Relaxed structures: Fm-3m HfN(100) on I41/amd HfSiO4(101)

8 cells of HfN(100) on 3 of HfSiO4(101), with [01-1] along [010]; the film is strained by +4.1% and +2.7% in the plane and −0.9% along its normal. The learned potential PET-MAD placed the film on the substrate, for up to three pairs of terminations. DFT then relaxed up to 6 Å on each side of the interface, with the rest of the substrate held and the rest of the film rigid, and the same atoms of each slab alone.

The interface (78 Hf, 48 N, 120 O and 30 Si atoms), relaxed in r2SCAN+rVV10:
276
Lattice="-3.8999 5.2712 0 -8.737 -10.5424 0 0 0 48" pbc="T T F"
O -8.768 -8.944 6.942
O -11.118 -5.77 6.941
O -5.606 -5.77 6.941
O -7.156 -3.673 6.942
O -3.993 -0.499 6.941
O -5.543 1.599 6.942
Hf -9.748 -7.213 7.111
Hf -8.136 -1.941 7.111
Hf -2.623 -1.942 7.111
O -9.76 -3.145 7.401
O -4.248 -3.145 7.401
O -2.636 2.126 7.401
Si -12.359 -5.066 7.682
Si -6.846 -5.066 7.682
Si -5.234 0.205 7.682
O -8.188 -6.057 7.759
O -6.575 -0.786 7.759
O -1.063 -0.786 7.759
Si -9.682 -3.084 8.979
Si -4.17 -3.084 8.979
Si -2.558 2.187 8.979
O -9.96 -7.368 9.125
O -8.348 -2.097 9.125
O -2.836 -2.097 9.125
O -12.233 -4.971 9.361
O -6.721 -4.971 9.361
O -5.108 0.3 9.361
O -7.049 -7.775 9.789
O -9.5 -4.466 9.789
O -3.987 -4.466 9.789
O -5.436 -2.503 9.789
O -2.375 0.805 9.789
O -3.824 2.768 9.789
Hf -8.432 -6.237 10.076
Hf -6.819 -0.965 10.076
Hf -1.307 -0.966 10.076
Hf -11.247 -4.242 11.15
Hf -5.735 -4.241 11.15
Hf -4.123 1.03 11.15
O -8.776 -8.005 11.499
O -10.223 -6.051 11.499
O -7.164 -2.734 11.499
O -8.611 -0.78 11.499
O -3.099 -0.78 11.499
O -5.551 2.537 11.499
O -7.47 -5.527 11.762
O -5.858 -0.256 11.762
O -0.346 -0.256 11.762
Si -10.087 -7.463 12.273
O -9.779 -3.157 12.253
O -4.267 -3.157 12.253
Si -8.475 -2.192 12.273
Si -2.963 -2.192 12.273
O -2.654 2.115 12.253
Si -7.331 -5.424 13.375
O -11.539 -4.459 13.395
O -6.027 -4.459 13.395
Si -5.719 -0.153 13.375
Si -0.206 -0.153 13.375
O -4.415 0.812 13.395
O -9.948 -7.36 13.886
O -8.336 -2.089 13.886
O -2.823 -2.089 13.886
O -7.192 -6.83 14.172
O -8.635 -4.879 14.172
O -5.58 -1.559 14.172
O -7.023 0.392 14.172
O -1.51 0.392 14.172
O -3.967 3.712 14.172
Hf -10.087 -3.385 14.478
Hf -4.575 -3.385 14.478
Hf -2.963 1.886 14.478
Hf -8.944 -6.617 15.581
Hf -7.331 -1.346 15.581
Hf -1.819 -1.346 15.581
O -7.939 -8.443 15.887
O -10.396 -5.122 15.887
O -4.883 -5.122 15.887
O -6.327 -3.171 15.887
O -3.271 0.149 15.887
O -4.714 2.1 15.887
O -9.083 -2.642 16.174
O -3.571 -2.642 16.174
O -1.958 2.63 16.174
O -7.491 -5.542 16.664
Si -11.7 -4.578 16.684
Si -6.187 -4.578 16.684
O -5.879 -0.271 16.664
O -0.367 -0.271 16.664
Si -4.575 0.693 16.684
Si -10.556 -7.81 17.787
O -9.252 -6.845 17.806
Si -8.944 -2.539 17.787
Si -3.431 -2.539 17.787
O -7.639 -1.574 17.806
O -2.127 -1.574 17.806
O -11.56 -4.475 18.297
O -6.048 -4.475 18.297
O -4.436 0.797 18.297
O -6.348 -7.265 18.584
O -8.804 -3.945 18.584
O -3.292 -3.945 18.584
O -4.735 -1.994 18.584
O -1.68 1.326 18.584
O -3.123 3.277 18.584
Hf -7.8 -5.771 18.89
Hf -6.187 -0.499 18.89
Hf -0.675 -0.5 18.89
Hf -10.556 -3.731 19.992
Hf -5.044 -3.731 19.992
Hf -3.431 1.54 19.992
O -8.108 -7.508 20.299
O -9.551 -5.557 20.299
O -6.496 -2.237 20.299
O -7.939 -0.286 20.299
O -2.427 -0.286 20.299
O -4.883 3.034 20.299
O -12.307 -5.027 20.585
O -6.795 -5.027 20.585
O -5.183 0.244 20.585
Si -9.412 -6.964 21.095
O -9.104 -2.657 21.076
O -3.591 -2.657 21.076
Si -7.8 -1.692 21.095
Si -2.288 -1.692 21.095
O -1.979 2.614 21.076
Si -12.168 -4.925 22.198
Si -6.656 -4.925 22.198
O -10.864 -3.96 22.218
O -5.352 -3.96 22.218
Si -5.044 0.347 22.198
O -3.74 1.311 22.218
O -9.286 -6.871 22.72
O -7.687 -1.609 22.716
O -2.159 -1.597 22.727
O -6.535 -6.345 22.966
O -7.979 -4.393 22.966
O -4.914 -1.075 22.961
O -6.365 0.886 22.961
O -0.835 0.897 22.98
O -3.286 4.21 22.981
Hf -9.407 -2.882 23.309
Hf -3.897 -2.883 23.331
Hf -2.288 2.386 23.322
Hf -8.301 -6.142 24.372
Hf -6.68 -0.864 24.368
Hf -1.153 -0.853 24.419
O -7.254 -7.913 24.706
O -9.689 -4.623 24.706
O -4.227 -4.641 24.661
O -5.674 -2.684 24.661
O -2.583 0.655 24.664
O -4.029 2.61 24.664
O -8.472 -2.189 25.117
O -10.016 -7.411 25.16
O -2.925 -2.163 25.159
O -5.195 0.235 25.308
O -6.835 -5.057 25.367
O -12.275 -5.004 25.375
Si -5.506 -4.073 25.484
Si -10.969 -4.037 25.492
Si -3.883 1.205 25.459
O -6.917 -1.036 26.554
Si -8.227 -2.008 26.727
O -1.391 -1.028 26.67
Si -9.968 -7.376 26.819
Si -2.706 -2.001 26.792
O -8.637 -6.39 26.957
O -3.806 1.262 27.031
O -5.374 -3.979 27.063
O -10.823 -3.931 27.09
Hf -5.447 0.05 27.436
Hf -7.039 -5.206 27.505
Hf -12.456 -5.139 27.506
O -9.772 -8.806 27.564
O -11.28 -6.771 27.562
O -5.455 -6.508 27.602
O -7.821 -3.311 27.604
O -3.948 -1.337 27.626
O -6.334 1.889 27.626
N -6.377 -0.64 29.489
N -7.203 -5.328 29.653
N -11.864 -4.699 29.651
Hf -4.818 -5.67 29.792
Hf -6.83 -2.946 29.792
N -1.833 -1.358 29.801
N -3.805 1.267 29.803
Hf -7.561 -7.692 29.889
N -9.835 -7.273 29.898
Hf -9.567 -4.979 29.889
N -4.523 -3.347 29.858
N -9.204 -2.732 29.913
Hf -4.075 -1.103 29.868
Hf -1.572 1.017 29.865
Hf -6.147 1.699 29.869
Hf -3.387 3.471 29.865
N -4.879 -5.64 31.949
N -6.825 -3.015 31.948
N -7.553 -7.624 31.974
Hf -7.184 -5.316 31.987
N -9.501 -4.994 31.974
Hf -11.828 -4.672 32.019
Hf -1.823 -1.343 32.041
N -4.149 -1.052 32.025
Hf -6.466 -0.706 31.958
N -1.499 0.936 31.998
N -6.12 1.615 32.026
N -3.444 3.562 32
Hf -9.874 -7.309 32.079
Hf -4.535 -3.351 32.053
Hf -9.12 -2.667 32.063
Hf -3.825 1.244 32.051
Hf -7.552 -7.627 34.211
Hf -4.885 -5.657 34.205
Hf -9.502 -4.987 34.212
Hf -6.836 -3.014 34.205
Hf -4.167 -1.037 34.224
Hf -1.485 0.941 34.223
Hf -6.106 1.588 34.225
Hf -3.437 3.578 34.225
N -9.866 -7.294 34.299
N -7.189 -5.317 34.266
N -11.814 -4.662 34.277
N -4.515 -3.344 34.283
N -9.144 -2.687 34.288
N -1.862 -1.381 34.285
N -6.478 -0.713 34.251
N -3.792 1.274 34.289
N -7.554 -7.628 36.469
Hf -9.865 -7.298 36.469
N -4.882 -5.651 36.469
Hf -7.193 -5.321 36.469
N -9.504 -4.992 36.469
Hf -11.815 -4.662 36.469
Hf -4.521 -3.345 36.469
N -6.832 -3.015 36.469
Hf -9.143 -2.686 36.469
Hf -1.849 -1.368 36.469
N -4.16 -1.039 36.469
Hf -6.471 -0.709 36.469
N -1.489 0.938 36.469
Hf -3.799 1.268 36.469
N -6.11 1.597 36.469
N -3.438 3.574 36.469
Hf -7.553 -7.629 38.699
N -9.863 -7.3 38.726
Hf -4.882 -5.652 38.699
N -7.191 -5.323 38.726
Hf -9.503 -4.994 38.699
N -11.813 -4.664 38.726
N -4.52 -3.346 38.726
Hf -6.832 -3.017 38.699
N -9.141 -2.687 38.726
N -1.848 -1.37 38.726
Hf -4.16 -1.04 38.699
N -6.47 -0.711 38.726
Hf -1.488 0.936 38.699
N -3.798 1.266 38.726
Hf -6.11 1.595 38.699
Hf -3.438 3.572 38.699
Hf -9.862 -7.3 40.83
Hf -7.19 -5.323 40.83
Hf -11.812 -4.664 40.83
Hf -4.518 -3.347 40.83
Hf -9.14 -2.688 40.83
Hf -1.846 -1.37 40.83
Hf -6.468 -0.711 40.83
Hf -3.796 1.266 40.83
N -7.551 -7.628 41.002
N -4.879 -5.652 41.002
N -9.501 -4.993 41.002
N -6.829 -3.016 41.002
N -4.158 -1.039 41.002
N -1.486 0.937 41.002
N -6.108 1.596 41.002
N -3.436 3.573 41.002

The strained slab of Fm-3m HfN(100) alone (48 Hf and 48 N atoms), relaxed in r2SCAN+rVV10:
96
Lattice="-3.8999 5.2712 0 -8.737 -10.5424 0 0 0 25.6" pbc="T T F"
N -9.858 -7.29 7.179
N -7.186 -5.313 7.179
N -11.808 -4.654 7.179
N -4.514 -3.337 7.179
N -9.136 -2.678 7.179
N -1.843 -1.36 7.179
N -6.464 -0.701 7.179
N -3.793 1.276 7.179
Hf -7.547 -7.62 7.346
Hf -4.875 -5.643 7.346
Hf -9.497 -4.984 7.346
Hf -6.825 -3.007 7.346
Hf -4.154 -1.03 7.346
Hf -1.482 0.946 7.346
Hf -6.103 1.605 7.346
Hf -3.432 3.582 7.346
N -7.547 -7.619 9.429
N -4.875 -5.643 9.429
N -9.497 -4.984 9.429
N -6.825 -3.007 9.429
N -4.153 -1.03 9.429
N -1.482 0.946 9.429
N -6.103 1.605 9.429
N -3.432 3.582 9.429
Hf -9.858 -7.29 9.489
Hf -7.186 -5.313 9.489
Hf -11.808 -4.654 9.489
Hf -4.514 -3.336 9.489
Hf -9.136 -2.677 9.489
Hf -1.842 -1.36 9.489
Hf -6.464 -0.701 9.489
Hf -3.792 1.276 9.489
Hf -7.547 -7.619 11.657
N -9.857 -7.289 11.73
Hf -4.875 -5.642 11.657
N -7.186 -5.313 11.73
Hf -9.497 -4.983 11.657
N -11.807 -4.654 11.73
N -4.514 -3.336 11.73
Hf -6.825 -3.007 11.657
N -9.136 -2.677 11.73
N -1.842 -1.359 11.73
Hf -4.153 -1.03 11.657
N -6.464 -0.7 11.73
Hf -1.481 0.947 11.657
N -3.792 1.276 11.73
Hf -6.103 1.606 11.657
Hf -3.431 3.582 11.657
N -7.547 -7.619 13.912
Hf -9.857 -7.289 13.912
N -4.875 -5.642 13.912
Hf -7.186 -5.313 13.912
N -9.496 -4.983 13.912
Hf -11.807 -4.654 13.912
Hf -4.514 -3.336 13.912
N -6.825 -3.007 13.912
Hf -9.136 -2.677 13.912
Hf -1.842 -1.359 13.912
N -4.153 -1.03 13.912
Hf -6.464 -0.7 13.912
N -1.481 0.947 13.912
Hf -3.792 1.276 13.912
N -6.103 1.606 13.912
N -3.431 3.582 13.912
Hf -7.546 -7.62 16.142
Hf -4.874 -5.644 16.142
Hf -9.496 -4.985 16.142
Hf -6.824 -3.008 16.142
Hf -4.152 -1.032 16.142
Hf -1.481 0.945 16.142
Hf -6.102 1.604 16.142
Hf -3.431 3.581 16.142
N -9.856 -7.291 16.169
N -7.184 -5.314 16.169
N -11.806 -4.655 16.169
N -4.512 -3.338 16.169
N -9.134 -2.679 16.169
N -1.841 -1.361 16.169
N -6.462 -0.702 16.169
N -3.791 1.275 16.169
Hf -9.854 -7.291 18.273
Hf -7.183 -5.314 18.273
Hf -11.804 -4.656 18.273
Hf -4.511 -3.338 18.273
Hf -9.133 -2.679 18.273
Hf -1.839 -1.361 18.273
Hf -6.461 -0.702 18.273
Hf -3.789 1.274 18.273
N -7.544 -7.62 18.445
N -4.872 -5.643 18.445
N -9.494 -4.984 18.445
N -6.822 -3.008 18.445
N -4.15 -1.031 18.445
N -1.479 0.946 18.445
N -6.1 1.605 18.445
N -3.428 3.582 18.445
